Relaxed crystal structures

K2SrNb6Cl18 (R-3), relaxed in HSE06:
{"group": "R-3", "cell": {"a": 9.472, "c": 26.23}, "sites": [["K", "6c", 0, 0, 0.2773], ["Sr", "3a", 0, 0, 0], ["Nb", "18f", 0.0297, 0.1899, 0.545], ["Cl", "18f", 0.0348, 0.2231, 0.3929], ["Cl", "18f", 0.035, 0.273, 0.9367], ["Cl", "18f", 0.0746, 0.2538, 0.1667]]}

KAgSrNb6Cl18 (R3), relaxed in HSE06:
{"group": "R3", "cell": {"a": 9.388, "c": 26.109}, "sites": [["K", "3a", 0, 0, 0], ["Ag", "3a", 0, 0, 0.4137], ["Sr", "3a", 0, 0, 0.7232], ["Nb", "9b", 0.0269, 0.8367, 0.2666], ["Nb", "9b", 0.1677, 0.4763, 0.8429], ["Cl", "9b", 0.0289, 0.8064, 0.1145], ["Cl", "9b", 0.0408, 0.764, 0.6585], ["Cl", "9b", 0.079, 0.8293, 0.8881], ["Cl", "9b", 0.0935, 0.3786, 0.4506], ["Cl", "9b", 0.145, 0.4468, 0.9971], ["Cl", "9b", 0.1632, 0.4168, 0.2214]]}

K2SrNb5SbCl18 (P1), relaxed in HSE06:
{"group": "P1", "cell": {"a": 9.556, "b": 10.214, "c": 11.586, "alpha": 126.1, "beta": 102.17, "gamma": 57.95}, "sites": [["K", "1a", 0.7227, 0.5547, 0.832], ["K", "1a", 0.3287, 0.205, 0.1411], ["Sr", "1a", 0.0375, -0.0932, 0.0236], ["Sb", "1a", 0.4692, 0.8435, 0.6532], ["Nb", "1a", 0.5763, -0.0281, 0.4375], ["Nb", "1a", 0.6841, -0.0148, 0.709], ["Nb", "1a", 0.3533, 0.8199, 0.3982], ["Nb", "1a", 0.3096, 0.1939, 0.6868], ["Nb", "1a", 0.7303, 0.6123, 0.4202], ["Cl", "1a", 0.5764, 0.4949, 0.2261], ["Cl", "1a", 0.472, 0.3185, 0.8652], ["Cl", "1a", 0.8164, 0.6666, 0.2769], ["Cl", "1a", 0.1803, 0.2181, 0.8629], ["Cl", "1a", 0.4061, -0.1057, 0.2555], ["Cl", "1a", 0.675, 0.9494, 0.9038], ["Cl", "1a", 0.0639, 0.54, 0.8207], ["Cl", "1a", 0.9927, 0.2823, 0.2524], ["Cl", "1a", 0.3448, 0.809, 0.9312], ["Cl", "1a", 0.6364, 0.0489, 0.2895], ["Cl", "1a", 0.8823, 0.087, 0.8682], ["Cl", "1a", 0.1643, 0.7533, 0.2024], ["Cl", "1a", 0.765, 0.069, 0.5872], ["Cl", "1a", 0.2481, 0.6976, 0.4589], ["Cl", "1a", 0.1079, 0.1356, 0.5274], ["Cl", "1a", 0.9337, 0.675, 0.5752], ["Cl", "1a", 0.7295, 0.4407, 0.4992], ["Cl", "1a", 0.3559, 0.2986, 0.5652]]}

KNaSrNb6Cl18 (R3), relaxed in HSE06:
{"group": "R3", "cell": {"a": 9.413, "c": 26.133}, "sites": [["K", "3a", 0, 0, 0], ["Na", "3a", 0, 0, 0.4253], ["Sr", "3a", 0, 0, 0.723], ["Nb", "9b", 0.0277, 0.8376, 0.2669], ["Nb", "9b", 0.1696, 0.4768, 0.8433], ["Cl", "9b", 0.0306, 0.8081, 0.1144], ["Cl", "9b", 0.0389, 0.7635, 0.6588], ["Cl", "9b", 0.078, 0.8271, 0.8885], ["Cl", "9b", 0.0942, 0.3826, 0.4511], ["Cl", "9b", 0.1442, 0.4448, 0.9967], ["Cl", "9b", 0.1604, 0.4157, 0.2217]]}

KTlSrNb6Cl18 (R3), relaxed in HSE06:
{"group": "R3", "cell": {"a": 9.482, "c": 26.264}, "sites": [["K", "3a", 0, 0, 0], ["Tl", "3a", 0, 0, 0.4453], ["Sr", "3a", 0, 0, 0.7223], ["Nb", "9b", 0.03, 0.8401, 0.2677], ["Nb", "9b", 0.1735, 0.4768, 0.8444], ["Cl", "9b", 0.0344, 0.7618, 0.6594], ["Cl", "9b", 0.0354, 0.8124, 0.1158], ["Cl", "9b", 0.0741, 0.8198, 0.8894], ["Cl", "9b", 0.0955, 0.3953, 0.4527], ["Cl", "9b", 0.1454, 0.4436, 0.9963], ["Cl", "9b", 0.1529, 0.4121, 0.2227]]}

K2SrTaNb5Cl18 (P1), relaxed in HSE06:
{"group": "P1", "cell": {"a": 9.477, "b": 9.471, "c": 10.305, "alpha": 117.29, "beta": 89.96, "gamma": 59.99}, "sites": [["K", "1a", 0.7227, 0.5547, 0.832], ["K", "1a", 0.2733, 0.4524, 0.1688], ["Sr", "1a", -0.0027, 0.0041, -0.001], ["Ta", "1a", 0.4239, 0.9339, 0.6326], ["Nb", "1a", 0.5728, 0.0747, 0.3626], ["Nb", "1a", 0.6433, 0.0638, 0.6323], ["Nb", "1a", 0.3532, 0.9448, 0.3632], ["Nb", "1a", 0.2936, 0.2839, 0.633], ["Nb", "1a", 0.7029, 0.7247, 0.3624], ["Cl", "1a", 0.5697, 0.6022, 0.1761], ["Cl", "1a", 0.4266, 0.4062, 0.8198], ["Cl", "1a", 0.8281, 0.7552, 0.1757], ["Cl", "1a", 0.1696, 0.2509, 0.8195], ["Cl", "1a", 0.4166, 0.0139, 0.1764], ["Cl", "1a", 0.579, 0.9932, 0.8184], ["Cl", "1a", 0.0268, 0.6392, 0.8095], ["Cl", "1a", 0.9689, 0.3682, 0.1872], ["Cl", "1a", 0.3349, 0.8433, 0.8064], ["Cl", "1a", 0.6612, 0.1668, 0.1874], ["Cl", "1a", 0.8244, 0.1482, 0.8078], ["Cl", "1a", 0.1721, 0.8586, 0.1889], ["Cl", "1a", 0.7571, 0.1582, 0.4977], ["Cl", "1a", 0.2393, 0.8514, 0.5001], ["Cl", "1a", 0.0847, 0.2641, 0.499], ["Cl", "1a", 0.9117, 0.7442, 0.4967], ["Cl", "1a", 0.6504, 0.5926, 0.499], ["Cl", "1a", 0.3441, 0.4176, 0.4981]]}

RbKSrNb6Cl18 (R3), relaxed in HSE06:
{"group": "R3", "cell": {"a": 9.517, "c": 26.282}, "sites": [["Rb", "3a", 0, 0, 0], ["K", "3a", 0, 0, 0.4463], ["Sr", "3a", 0, 0, 0.7235], ["Nb", "9b", 0.0316, 0.1898, 0.2679], ["Nb", "9b", 0.1747, 0.6977, 0.8447], ["Cl", "9b", 0.0288, 0.2668, 0.6595], ["Cl", "9b", 0.0364, 0.2236, 0.1163], ["Cl", "9b", 0.0727, 0.2564, 0.8895], ["Cl", "9b", 0.0942, 0.6985, 0.453], ["Cl", "9b", 0.1477, 0.7037, 0.9966], ["Cl", "9b", 0.1501, 0.7395, 0.2229]]}
